Relaxed structures from a DFT study of gaseous ZnFBr; name: bromofluorozinc

They can include metastable forms and fragments. An ion may have rearranged or come apart. Learned potentials proposed many of the starting structures.

The neutral form of ZnFBr (1 Br, 1 F and 1 Zn atoms, singlet), relaxed in ωB97X-D3(BJ):
3
pbc="F F F"
Zn -0.117 0.051 0.085
F -1.45 0.643 1.047
Br 1.567 -0.694 -1.132

The cation of ZnFBr (1 Br, 1 F and 1 Zn atoms, charge +1, doublet), relaxed in ωB97X-D3(BJ):
3
pbc="F F F"
Zn 0.211 0.039 0.044
F 1.866 0.352 0.359
Br -2.077 -0.391 -0.402

The anion of ZnFBr (1 Br, 1 F and 1 Zn atoms, charge -1, doublet), relaxed in ωB97X-D3(BJ):
3
pbc="F F F"
Zn 0.211 0.309 0.663
F -1.652 0.394 0.526
Br 1.442 -0.703 -1.19
